Relaxed crystal structures

MoTe2OF5 (P-1), relaxed in r2SCAN+rVV10:
{"group": "P-1", "cell": {"a": 9.64, "b": 8.262, "c": 4.874, "alpha": 85.85, "beta": 90.84, "gamma": 118.73}, "sites": [["Te", "2i", 0.2049, 0.1363, 0.8303], ["Te", "2i", 0.9983, 0.2267, 1.0367], ["Mo", "2i", 0.3419, 0.6908, 0.479], ["O", "2i", 0.4235, 0.8349, 0.1998], ["F", "2i", 0.2365, 0.517, 0.8251], ["F", "2i", 0.5253, 0.7742, 0.6822], ["F", "2i", 0.2829, 0.8472, 0.6553], ["F", "2i", 0.1338, 0.5726, 0.3511], ["F", "2i", 0.3648, 0.493, 0.3721]]}

Nb3MoTe6OF23 (P1), relaxed in r2SCAN+rVV10:
{"group": "P1", "cell": {"a": 9.156, "b": 9.278, "c": 8.761, "alpha": 58.44, "beta": 71.85, "gamma": 82.69}, "sites": [["Te", "1a", 0.1748, 0.0583, 0.0596], ["Te", "1a", 0.8833, 0.9375, 0.3911], ["Te", "1a", 0.0985, 0.845, 0.9528], ["Te", "1a", 0.6967, 0.0215, 1.1733], ["Te", "1a", 0.0083, 0.169, 0.8198], ["Te", "1a", 0.8229, 0.7118, 0.3058], ["Nb", "1a", 0.6309, 0.2274, 0.6475], ["Nb", "1a", 0.2459, 0.6446, 0.5671], ["Nb", "1a", 0.7308, 0.5496, 0.9577], ["Mo", "1a", 0.2372, 0.3234, 0.2648], ["O", "1a", 0.3177, 0.3502, 0.3944], ["F", "1a", 0.1276, 0.2697, 0.1148], ["F", "1a", 0.3524, 0.4752, 0.0267], ["F", "1a", 0.0771, 0.1688, 0.4625], ["F", "1a", 1.0895, 0.4896, 0.2366], ["F", "1a", 0.6149, 0.3399, 0.1375], ["F", "1a", 0.5333, 0.237, 0.8679], ["F", "1a", 0.7402, 0.1923, 0.446], ["F", "1a", 0.4589, 0.1021, 0.6961], ["F", "1a", 0.8104, 0.3497, 0.6058], ["F", "1a", 0.293, 0.4148, 0.6905], ["F", "1a", 0.7284, 0.0307, 0.8007], ["F", "1a", 0.4298, 0.7288, 0.5522], ["F", "1a", 0.3353, 0.7148, 0.31], ["F", "1a", 0.3502, 1.1427, 0.2606], ["F", "1a", 0.1506, 0.6215, 0.8044], ["F", "1a", 0.5745, 0.441, 0.478], ["F", "1a", 0.1522, 0.8642, 0.477], ["F", "1a", 0.8134, 0.5432, 1.1387], ["F", "1a", 0.6721, 0.5775, 0.7563], ["F", "1a", 0.8908, 0.4035, 0.9228], ["F", "1a", 0.8648, 0.7454, 0.7796], ["F", "1a", 0.0677, 0.571, 0.548], ["F", "1a", 0.5688, 0.6727, 1.0174]]}

Ti3MoTe3O2F16 (P1), relaxed in r2SCAN+rVV10:
{"group": "P1", "cell": {"a": 10.344, "b": 10.426, "c": 10.852, "alpha": 56.74, "beta": 58.23, "gamma": 59.88}, "sites": [["Te", "1a", 0.6676, 0.3937, 0.6175], ["Te", "1a", 0.4719, 0.6364, 0.4477], ["Te", "1a", 0.3808, 0.3742, 0.6996], ["Te", "1a", 0.8136, 0.2272, 0.3833], ["Te", "1a", 0.6152, 0.4658, 0.2184], ["Te", "1a", 0.5248, 0.2061, 0.4672], ["Mo", "1a", 0.2843, -0.0171, 0.0766], ["Mo", "1a", 0.9127, 0.7842, 0.8526], ["Ti", "1a", 0.4917, 0.771, 0.789], ["Ti", "1a", 0.9774, 0.2848, 0.8449], ["Ti", "1a", 0.9976, 0.7233, 0.3476], ["Ti", "1a", 0.7124, 0.016, 0.1078], ["Ti", "1a", 0.2243, 0.4992, 0.0845], ["Ti", "1a", 0.1834, 0.0602, 0.5752], ["O", "1a", 0.3589, 0.83, 0.2208], ["O", "1a", 0.434, 0.0658, 0.938], ["O", "1a", 0.8165, -0.0437, 0.7372], ["O", "1a", 0.769, 0.6933, -0.003], ["F", "1a", 1.1518, 0.1379, 0.163], ["F", "1a", 0.0301, 0.6656, 0.7273], ["F", "1a", 0.162, 0.1327, 0.9142], ["F", "1a", 0.9211, 0.3811, -0.032], ["F", "1a", 0.076, 0.9137, 0.196], ["F", "1a", 0.8942, 0.8811, -0.021], ["F", "1a", 0.0845, 0.6025, 0.9659], ["F", "1a", 1.1211, -0.1326, 0.7175], ["F", "1a", 0.0967, 0.6799, 0.1538], ["F", "1a", 0.337, -0.044, 0.6833], ["F", "1a", 0.8616, 0.1305, 0.0299], ["F", "1a", 1.0415, 0.1366, 0.7498], ["F", "1a", 0.8166, 0.8669, 0.2628], ["F", "1a", 0.3434, 0.6566, 0.8832], ["F", "1a", 0.3422, 0.8397, 0.9761], ["F", "1a", 1.1165, 0.3893, 0.6759], ["F", "1a", 0.8908, 0.8097, 0.4902], ["F", "1a", 0.6686, 0.1479, -0.0696], ["F", "1a", 0.093, 0.3869, 0.2466], ["F", "1a", 0.3204, -0.0271, 0.4327], ["F", "1a", 0.5792, -0.0779, 0.7174], ["F", "1a", 0.6081, 0.6136, -0.0917], ["F", "1a", 0.1822, 0.6148, 0.381], ["F", "1a", 0.6104, 0.8749, 0.1881], ["F", "1a", 0.3472, 0.3573, 0.9913], ["F", "1a", 1.0132, 0.1524, 0.5172], ["F", "1a", 0.5959, 0.7203, 0.6221], ["F", "1a", 0.812, 0.3989, 0.7793], ["F", "1a", 0.9146, 0.5616, 0.4494], ["F", "1a", 0.563, 0.1313, 0.2228], ["F", "1a", 0.3641, 0.4543, 0.1627], ["F", "1a", 0.2524, 0.2341, 0.4707]]}

Ge3MoTe3O2F16 (P1), relaxed in r2SCAN+rVV10:
{"group": "P1", "cell": {"a": 10.142, "b": 10.197, "c": 10.729, "alpha": 57.71, "beta": 59.58, "gamma": 61.03}, "sites": [["Te", "1a", 0.6676, 0.3937, 0.6175], ["Te", "1a", 0.4657, 0.6299, 0.4515], ["Te", "1a", 0.3772, 0.3684, 0.706], ["Te", "1a", 0.8081, 0.2255, 0.3869], ["Te", "1a", 0.5916, 0.4417, 0.2342], ["Te", "1a", 0.5257, 0.174, 0.4888], ["Mo", "1a", 0.2615, 0.9804, 0.0895], ["Mo", "1a", 0.877, 0.791, 0.8616], ["Ge", "1a", 0.4468, 0.757, 0.8247], ["Ge", "1a", 0.9685, 0.2755, 0.8528], ["Ge", "1a", 0.9625, 0.7399, 0.3465], ["Ge", "1a", 0.6943, 0.0267, 0.1033], ["Ge", "1a", 0.176, 0.5066, 0.1044], ["Ge", "1a", 0.1672, 0.0453, 0.6026], ["O", "1a", 0.3317, 0.8297, 0.2366], ["O", "1a", 0.4151, 0.0569, 0.9508], ["O", "1a", 0.7848, 0.9665, 0.7446], ["O", "1a", 0.7301, 0.7039, 1.0006], ["F", "1a", 0.1303, 0.1417, 0.1675], ["F", "1a", -0.0029, 0.6702, 0.7388], ["F", "1a", 0.138, 0.1198, 0.9223], ["F", "1a", 0.9164, 0.3659, 0.977], ["F", "1a", 0.0445, 0.9142, 0.2038], ["F", "1a", 0.8608, 0.8936, 0.991], ["F", "1a", 0.0421, 0.6062, 0.9908], ["F", "1a", 0.0938, 0.8694, 0.7394], ["F", "1a", 0.0565, 0.6894, 0.164], ["F", "1a", 0.3001, 0.9488, 0.7259], ["F", "1a", 0.8502, 0.1288, 0.0265], ["F", "1a", 0.0176, 0.1358, 0.7572], ["F", "1a", 0.7882, 0.8814, 0.2595], ["F", "1a", 0.2914, 0.6596, 0.9105], ["F", "1a", 0.316, 0.8232, 0.998], ["F", "1a", 0.107, 0.3755, 0.6924], ["F", "1a", 0.8558, 0.8312, 0.4815], ["F", "1a", 0.6447, 0.1579, 0.9338], ["F", "1a", 0.0428, 0.4003, 0.2624], ["F", "1a", 0.3121, 0.945, 0.4777], ["F", "1a", 0.5539, 0.8893, 0.7522], ["F", "1a", 0.5592, 0.5901, 0.9381], ["F", "1a", 0.1361, 0.6246, 0.3924], ["F", "1a", 0.5809, 0.8976, 0.1854], ["F", "1a", 0.294, 0.3691, 1.0124], ["F", "1a", 0.0157, 0.1352, 0.5233], ["F", "1a", 0.5327, 0.7095, 0.6618], ["F", "1a", 0.8085, 0.3949, 0.7847], ["F", "1a", 0.8678, 0.5905, 0.4444], ["F", "1a", 0.5631, 0.1472, 0.2112], ["F", "1a", 0.3095, 0.4598, 0.1873], ["F", "1a", 0.241, 0.2115, 0.5003]]}

Ge3MoTe3O2F16 (C2), relaxed in r2SCAN+rVV10:
{"group": "C2", "cell": {"a": 16.973, "b": 9.846, "c": 10.718, "beta": 123.94}, "sites": [["Ge", "4c", 0.1202, 0, 0.8656], ["Ge", "4c", 0.124, 0.7306, 0.1171], ["Ge", "4c", 0.1331, 0.2377, 0.1202], ["Mo", "4c", 0.1523, 0.9819, 0.4033], ["Te", "4c", 0.0417, 0.6491, 0.6741], ["Te", "4c", 0.0474, 0.4116, 0.3583], ["Te", "4c", 0.1313, 0.412, 0.7078], ["O", "4c", 0.1533, 0.8359, 0.4846], ["O", "4c", 0.2318, 0.5214, 0.5112], ["F", "2a", 0, 0.285, 0], ["F", "2a", 0, 0.8088, 0], ["F", "4c", 0.0018, 0.9343, 0.2339], ["F", "4c", 0.0801, 0.1412, 0.7481], ["F", "4c", 0.0883, 0.079, 0.994], ["F", "4c", 0.0881, 0.599, 0.9909], ["F", "4c", 0.0962, 0.6625, 0.2373], ["F", "4c", 0.0987, 0.1431, 0.2327], ["F", "4c", 0.1101, 0.1062, 0.4831], ["F", "4c", 0.1394, 0.8935, 0.7544], ["F", "4c", 0.1461, 0.3157, 0.9882], ["F", "4c", 0.1468, 0.8404, 0.9957], ["F", "4c", 0.1518, 0.897, 0.2281], ["F", "4c", 0.1544, 0.3804, 0.2306], ["F", "4c", 0.2367, 0.0475, 0.9911], ["F", "4c", 0.2454, 0.6975, 0.2316], ["F", "4c", 0.2455, 0.1639, 0.2305]]}

Sn3MoTe3O2F16 (C2), relaxed in r2SCAN+rVV10:
{"group": "C2", "cell": {"a": 17.226, "b": 9.941, "c": 11.136, "beta": 123.94}, "sites": [["Sn", "4c", 0.1223, 0, 0.8574], ["Sn", "4c", 0.1294, 0.7168, 0.1199], ["Sn", "4c", 0.1405, 0.2429, 0.1261], ["Mo", "4c", 0.1565, 0.9769, 0.4029], ["Te", "4c", 0.0303, 0.6476, 0.6625], ["Te", "4c", 0.059, 0.411, 0.3806], ["Te", "4c", 0.1233, 0.4141, 0.7103], ["O", "4c", 0.1638, 0.8301, 0.4825], ["O", "4c", 0.2305, 0.524, 0.5173], ["F", "2a", 0, 0.295, 0], ["F", "2a", 0, 0.8064, 0], ["F", "4c", 0.0097, 0.9279, 0.2447], ["F", "4c", 0.0702, 0.1529, 0.73], ["F", "4c", 0.0805, 0.5769, 0.979], ["F", "4c", 0.0877, 0.0764, 0.993], ["F", "4c", 0.0994, 0.654, 0.2518], ["F", "4c", 0.103, 0.1439, 0.2451], ["F", "4c", 0.1136, 0.092, 0.4838], ["F", "4c", 0.1376, 0.8826, 0.734], ["F", "4c", 0.1523, 0.8332, 0.9904], ["F", "4c", 0.1573, 0.8976, 0.2333], ["F", "4c", 0.1589, 0.3151, 0.9842], ["F", "4c", 0.1641, 0.4021, 0.2391], ["F", "4c", 0.2376, 0.1907, 0.7566], ["F", "4c", 0.2411, 0.6502, 0.7572], ["F", "4c", 0.2475, 0.0595, 0.9922]]}

Hf3MoTe3O2F16 (C2), relaxed in r2SCAN+D4:
{"group": "C2", "cell": {"a": 17.558, "b": 10.06, "c": 11.387, "beta": 124.64}, "sites": [["Hf", "4c", 0.1196, 0, 0.8518], ["Hf", "4c", 0.1318, 0.7091, 0.1187], ["Hf", "4c", 0.1433, 0.2462, 0.1267], ["Mo", "4c", 0.1605, 0.9736, 0.3988], ["Te", "4c", 0.0222, 0.6467, 0.6563], ["Te", "4c", 0.0653, 0.4112, 0.3959], ["Te", "4c", 0.1188, 0.4186, 0.7133], ["O", "4c", 0.1682, 0.8292, 0.4785], ["O", "4c", 0.2267, 0.5174, 0.5242], ["F", "2a", 0, 0.2895, 0], ["F", "2a", 0, 0.7947, 0], ["F", "4c", 0.0165, 0.9324, 0.2504], ["F", "4c", 0.0681, 0.151, 0.7253], ["F", "4c", 0.0826, 0.5667, 0.984], ["F", "4c", 0.09, 0.0786, 0.9902], ["F", "4c", 0.1028, 0.6503, 0.2496], ["F", "4c", 0.1106, 0.1416, 0.25], ["F", "4c", 0.1237, 0.0887, 0.4843], ["F", "4c", 0.1288, 0.8771, 0.7283], ["F", "4c", 0.1463, 0.833, 0.9848], ["F", "4c", 0.1558, 0.8951, 0.2317], ["F", "4c", 0.1618, 0.3124, 0.9852], ["F", "4c", 0.1704, 0.4064, 0.2365], ["F", "4c", 0.2345, 0.1975, 0.7571], ["F", "4c", 0.2397, 0.6532, 0.7621], ["F", "4c", 0.2457, 0.0569, 0.9811]]}

HfGe2MoTe3O2F16 (C2), relaxed in r2SCAN+rVV10:
{"group": "C2", "cell": {"a": 17.027, "b": 10.031, "c": 10.774, "beta": 123.82}, "sites": [["Hf", "4c", 0.1242, 0.0045, 0.8542], ["Ge", "4c", 0.1239, 0.7293, 0.1148], ["Ge", "4c", 0.1318, 0.2321, 0.1213], ["Mo", "4c", 0.1595, 0.9737, 0.4054], ["Te", "4c", 0.0356, 0.6482, 0.6707], ["Te", "4c", 0.0505, 0.4123, 0.3638], ["Te", "4c", 0.1292, 0.4193, 0.7078], ["O", "4c", 0.1684, 0.8289, 0.4889], ["O", "4c", 0.2262, 0.5185, 0.5189], ["F", "2a", 0, 0.2819, 0], ["F", "2a", 0, 0.807, 0], ["F", "4c", 0.0134, 0.9331, 0.2517], ["F", "4c", 0.0751, 0.1528, 0.7191], ["F", "4c", 0.0872, 0.0797, 0.998], ["F", "4c", 0.0849, 0.598, 0.9912], ["F", "4c", 0.0987, 0.6649, 0.2385], ["F", "4c", 0.1009, 0.142, 0.2383], ["F", "4c", 0.1208, 0.0908, 0.4936], ["F", "4c", 0.1362, 0.8807, 0.7282], ["F", "4c", 0.146, 0.3037, 0.9871], ["F", "4c", 0.1444, 0.8331, 0.9913], ["F", "4c", 0.1536, 0.8945, 0.2242], ["F", "4c", 0.1533, 0.376, 0.2258], ["F", "4c", 0.2525, 0.0518, 0.9988], ["F", "4c", 0.2451, 0.6963, 0.2259], ["F", "4c", 0.2444, 0.1604, 0.2277]]}

Ge3MoTe3O2F16 (C2), relaxed in r2SCAN+rVV10:
{"group": "C2", "cell": {"a": 16.913, "b": 9.952, "c": 10.823, "beta": 124.56}, "sites": [["Mo", "4c", 0.1192, 0.0045, 0.8347], ["Ge", "4c", 0.126, 0.7362, 0.1159], ["Ge", "4c", 0.1344, 0.2336, 0.1146], ["Ge", "4c", 0.1465, 0.9906, 0.3754], ["Te", "4c", 0.0254, 0.6485, 0.6652], ["Te", "4c", 0.0597, 0.4071, 0.377], ["Te", "4c", 0.1258, 0.4202, 0.714], ["O", "4c", 0.0782, 0.1408, 0.724], ["O", "4c", 0.1301, 0.8881, 0.7317], ["F", "4c", 0.1636, 0.8425, 0.4707], ["F", "4c", 0.2667, 0.0366, 0.4655], ["F", "2a", 0, 0.2811, 0], ["F", "2a", 0, 0.8127, 0], ["F", "4c", 0.0148, 0.9366, 0.2424], ["F", "4c", 0.089, 0.0847, 0.9914], ["F", "4c", 0.0889, 0.603, 0.9927], ["F", "4c", 0.0998, 0.6673, 0.2359], ["F", "4c", 0.1031, 0.1351, 0.2345], ["F", "4c", 0.1172, 0.0949, 0.4717], ["F", "4c", 0.1475, 0.3167, 0.986], ["F", "4c", 0.1458, 0.8414, 0.9953], ["F", "4c", 0.1566, 0.9034, 0.2296], ["F", "4c", 0.1551, 0.371, 0.2278], ["F", "4c", 0.2435, 0.052, 0.9828], ["F", "4c", 0.2495, 0.7058, 0.2312], ["F", "4c", 0.2488, 0.1623, 0.2226]]}

Ge3MoTe3O2F16 (C2), relaxed in r2SCAN+D4:
{"group": "C2", "cell": {"a": 17.128, "b": 9.933, "c": 10.789, "beta": 124.23}, "sites": [["Ge", "4c", 0.1187, 0, 0.8647], ["Ge", "4c", 0.1241, 0.7322, 0.1165], ["Ge", "4c", 0.1327, 0.2371, 0.1196], ["Mo", "4c", 0.153, 0.9822, 0.4019], ["Te", "4c", 0.04, 0.6483, 0.6733], ["Te", "4c", 0.0491, 0.4127, 0.3621], ["Te", "4c", 0.1299, 0.4132, 0.7101], ["O", "4c", 0.1534, 0.8381, 0.4828], ["O", "4c", 0.2314, 0.5192, 0.5132], ["F", "2a", 0, 0.2819, 0], ["F", "2a", 0, 0.8074, 0], ["F", "4c", 0.0029, 0.937, 0.234], ["F", "4c", 0.0801, 0.1404, 0.7482], ["F", "4c", 0.0889, 0.08, 0.9932], ["F", "4c", 0.0892, 0.6019, 0.9909], ["F", "4c", 0.0978, 0.6625, 0.2364], ["F", "4c", 0.1001, 0.1414, 0.2318], ["F", "4c", 0.1129, 0.1068, 0.4819], ["F", "4c", 0.1359, 0.8926, 0.7535], ["F", "4c", 0.1439, 0.3163, 0.9877], ["F", "4c", 0.1448, 0.8422, 0.9947], ["F", "4c", 0.1506, 0.8969, 0.2269], ["F", "4c", 0.1531, 0.3778, 0.2301], ["F", "4c", 0.2353, 0.0447, 0.9894], ["F", "4c", 0.2453, 0.7024, 0.23], ["F", "4c", 0.2452, 0.1657, 0.2283]]}

GeMoSi2Te3O2F16 (C2), relaxed in r2SCAN+D4:
{"group": "C2", "cell": {"a": 17.047, "b": 9.865, "c": 10.672, "beta": 124.32}, "sites": [["Si", "4c", 0.1175, 0, 0.8696], ["Ge", "4c", 0.1248, 0.7289, 0.116], ["Si", "4c", 0.1283, 0.2301, 0.1159], ["Mo", "4c", 0.149, 0.9832, 0.4004], ["Te", "4c", 0.0444, 0.6498, 0.675], ["Te", "4c", 0.0441, 0.4133, 0.3526], ["Te", "4c", 0.1327, 0.4115, 0.7094], ["O", "4c", 0.1448, 0.841, 0.4824], ["O", "4c", 0.2342, 0.5171, 0.5081], ["F", "2a", 0, 0.2657, 0], ["F", "2a", 0, 0.8034, 0], ["F", "4c", -0.0027, 0.9408, 0.2222], ["F", "4c", 0.0828, 0.1331, 0.7623], ["F", "4c", 0.0916, 0.0771, 0.9961], ["F", "4c", 0.0905, 0.5992, 0.9873], ["F", "4c", 0.0986, 0.6558, 0.2362], ["F", "4c", 0.0993, 0.1359, 0.2223], ["F", "4c", 0.1074, 0.1146, 0.4741], ["F", "4c", 0.1339, 0.9007, 0.7637], ["F", "4c", 0.1364, 0.3083, 0.9912], ["F", "4c", 0.1441, 0.8448, 0.9954], ["F", "4c", 0.1516, 0.8918, 0.2311], ["F", "4c", 0.1447, 0.3625, 0.2189], ["F", "4c", 0.2275, 0.0396, 0.9866], ["F", "4c", 0.2466, 0.6981, 0.2301], ["F", "4c", 0.2361, 0.1708, 0.2191]]}

Ge3MoTe3O2F16 (C2), relaxed in r2SCAN+D4:
{"group": "C2", "cell": {"a": 17.184, "b": 9.908, "c": 10.283, "beta": 120.04}, "sites": [["Ge", "4c", 0.1364, 0, 0.8906], ["Ge", "4c", 0.1167, 0.7271, 0.1272], ["Ge", "4c", 0.1245, 0.2371, 0.1358], ["Mo", "4c", 0.1196, 0.9796, 0.4029], ["Te", "4c", 0.0791, 0.6501, 0.6676], ["Te", "4c", 0.981, 0.4142, 0.2827], ["Te", "4c", 0.1403, 0.4134, 0.6231], ["O", "4c", 0.1102, 0.8356, 0.4818], ["O", "4c", 0.27, 0.5119, 0.5065], ["F", "2a", 0, 0.2821, 0], ["F", "2a", 0, 0.8013, 0], ["F", "4c", 0.9795, 0.937, 0.2232], ["F", "4c", 0.1069, 0.1454, 0.781], ["F", "4c", 0.0936, 0.0795, 1.0129], ["F", "4c", 0.0926, 0.5963, 1.0024], ["F", "4c", 0.0776, 0.6565, 0.2393], ["F", "4c", 0.0784, 0.1387, 0.2347], ["F", "4c", 0.0763, 0.1087, 0.4811], ["F", "4c", 0.166, 0.9009, 0.7825], ["F", "4c", 0.1513, 0.3193, 1.0157], ["F", "4c", 0.1484, 0.8387, 1.0111], ["F", "4c", 0.1318, 0.892, 0.234], ["F", "4c", 0.1273, 0.3768, 0.2424], ["F", "4c", 0.244, 0.0434, 1.0279], ["F", "4c", 0.2303, 0.6965, 0.2481], ["F", "4c", 0.2307, 0.1739, 0.2606]]}

HfGe2MoTe3O2F16 (C2), relaxed in r2SCAN+rVV10:
{"group": "C2", "cell": {"a": 17.108, "b": 9.825, "c": 11.04, "beta": 124.26}, "sites": [["Ge", "4c", 0.1199, 0, 0.8684], ["Ge", "4c", 0.1238, 0.736, 0.1177], ["Hf", "4c", 0.1452, 0.2567, 0.1266], ["Mo", "4c", 0.1515, 0.984, 0.3983], ["Te", "4c", 0.0332, 0.6479, 0.6696], ["Te", "4c", 0.0602, 0.4109, 0.3825], ["Te", "4c", 0.1251, 0.4114, 0.7121], ["O", "4c", 0.1547, 0.8336, 0.4734], ["O", "4c", 0.2332, 0.5251, 0.5195], ["F", "2a", 0, 0.3042, 0], ["F", "2a", 0, 0.8128, 0], ["F", "4c", 0.0016, 0.9327, 0.2357], ["F", "4c", 0.0812, 0.1381, 0.7484], ["F", "4c", 0.0859, 0.0827, 0.9838], ["F", "4c", 0.0903, 0.6018, 0.9974], ["F", "4c", 0.0946, 0.6679, 0.2322], ["F", "4c", 0.1028, 0.1483, 0.2447], ["F", "4c", 0.1115, 0.1007, 0.4846], ["F", "4c", 0.1448, 0.8893, 0.7696], ["F", "4c", 0.1595, 0.3305, 0.9795], ["F", "4c", 0.1466, 0.8439, 0.999], ["F", "4c", 0.149, 0.904, 0.2235], ["F", "4c", 0.1715, 0.4112, 0.2488], ["F", "4c", 0.2349, 0.0542, 0.9935], ["F", "4c", 0.2451, 0.7058, 0.2323], ["F", "4c", 0.2629, 0.1594, 0.2485]]}

HfGe2MoTe3O2F16 (C2), relaxed in r2SCAN+rVV10:
{"group": "C2", "cell": {"a": 17.006, "b": 9.817, "c": 10.34, "beta": 118.07}, "sites": [["Ge", "4c", 0.1334, 0, 0.8811], ["Ge", "4c", 0.1148, 0.7315, 0.1219], ["Hf", "4c", 0.1366, 0.2537, 0.1284], ["Mo", "4c", 0.1192, 0.9824, 0.3993], ["Te", "4c", 0.0723, 0.6471, 0.6673], ["Te", "4c", 0.9951, 0.4098, 0.2975], ["Te", "4c", 0.1391, 0.409, 0.6313], ["O", "4c", 0.109, 0.8356, 0.4758], ["O", "4c", 0.2709, 0.5129, 0.516], ["F", "2a", 0, 0.3033, 0], ["F", "2a", 0, 0.8081, 0], ["F", "4c", 0.9785, 0.9297, 0.2312], ["F", "4c", 0.1029, 0.1428, 0.7673], ["F", "4c", 0.0854, 0.0789, -0.0059], ["F", "4c", 0.0907, 0.5963, 0.0023], ["F", "4c", 0.0731, 0.6648, 0.2339], ["F", "4c", 0.0825, 0.1421, 0.2436], ["F", "4c", 0.077, 0.1097, 0.4843], ["F", "4c", 0.1733, 0.9007, 0.7844], ["F", "4c", 0.1606, 0.3359, -0.0162], ["F", "4c", 0.1483, 0.8395, 0.0045], ["F", "4c", 0.1311, 0.8983, 0.2269], ["F", "4c", 0.1378, 0.4032, 0.2511], ["F", "4c", 0.2355, 0.0591, 0.0163], ["F", "4c", 0.2267, 0.697, 0.2376], ["F", "4c", 0.2472, 0.1745, 0.2702]]}

HfGe2MoTe3O2F16 (P1), relaxed in r2SCAN+rVV10:
{"group": "P1", "cell": {"a": 10.399, "b": 10.35, "c": 10.448, "alpha": 58.45, "beta": 60.6, "gamma": 61.31}, "sites": [["Te", "1a", 0.671, 0.389, 0.629], ["Te", "1a", 0.5354, 0.6376, 0.4114], ["Te", "1a", 0.3877, 0.4157, 0.6584], ["Te", "1a", 0.8208, 0.1861, 0.4162], ["Te", "1a", 0.6747, 0.4367, 0.2017], ["Te", "1a", 0.5364, 0.2136, 0.4478], ["Mo", "1a", 0.2366, 0.0412, 0.0637], ["Mo", "1a", 0.9268, 0.7932, 0.8272], ["Hf", "1a", 0.4886, 0.7752, 0.803], ["Hf", "1a", 0.2099, 0.5002, 0.1106], ["Ge", "1a", 0.7243, 0.0356, 0.0683], ["Ge", "1a", 0.9991, 0.2752, 0.803], ["Ge", "1a", 0.9667, 0.7622, 0.3335], ["Ge", "1a", 0.2094, 0.0372, 0.5624], ["O", "1a", 0.3575, 0.1361, -0.1058], ["O", "1a", 0.1113, 0.1827, 0.1384], ["O", "1a", 0.8475, 0.9658, 0.697], ["O", "1a", 0.7764, 0.721, 0.96], ["F", "1a", 0.3554, 0.9104, 0.1978], ["F", "1a", 0.1402, 0.8644, 0.7094], ["F", "1a", 0.3424, 0.8402, -0.0032], ["F", "1a", 0.5801, -0.0594, 0.7169], ["F", "1a", 0.3346, 0.6519, 0.8985], ["F", "1a", 0.3536, 0.4679, 0.1981], ["F", "1a", 1.0465, 0.4122, 0.2768], ["F", "1a", 0.3298, 0.3461, 1.0134], ["F", "1a", 0.6479, 0.1222, -0.0853], ["F", "1a", 0.3659, -0.0734, 0.4531], ["F", "1a", 0.5836, 0.1579, 0.1712], ["F", "1a", 0.8906, 0.4252, 0.6793], ["F", "1a", 1.0394, 0.6681, 0.7076], ["F", "1a", 0.626, 0.5916, 0.9124], ["F", "1a", 1.0982, 0.6067, 0.4276], ["F", "1a", 0.5749, 0.7273, 0.6175], ["F", "1a", 0.8485, 0.8499, 0.4735], ["F", "1a", 0.042, 0.141, 0.706], ["F", "1a", 0.2658, 0.2097, 0.4477], ["F", "1a", 0.0815, 0.0975, 0.4654], ["F", "1a", 0.9478, 0.3741, -0.0785], ["F", "1a", 0.0854, 0.8965, 0.2392], ["F", "1a", 0.0995, 0.0869, 0.9442], ["F", "1a", 0.0705, 0.6209, 0.9653], ["F", "1a", 0.8987, -0.0883, 0.9531], ["F", "1a", 0.6508, 0.8751, 0.1784], ["F", "1a", 0.3185, 0.9723, 0.6943], ["F", "1a", 0.8276, 0.1973, 0.9406], ["F", "1a", 0.8429, 0.6667, 0.377], ["F", "1a", 0.845, -0.0432, 0.1911], ["F", "1a", 0.0832, 0.7185, 0.1496], ["F", "1a", 0.1786, 0.3085, 0.6832]]}
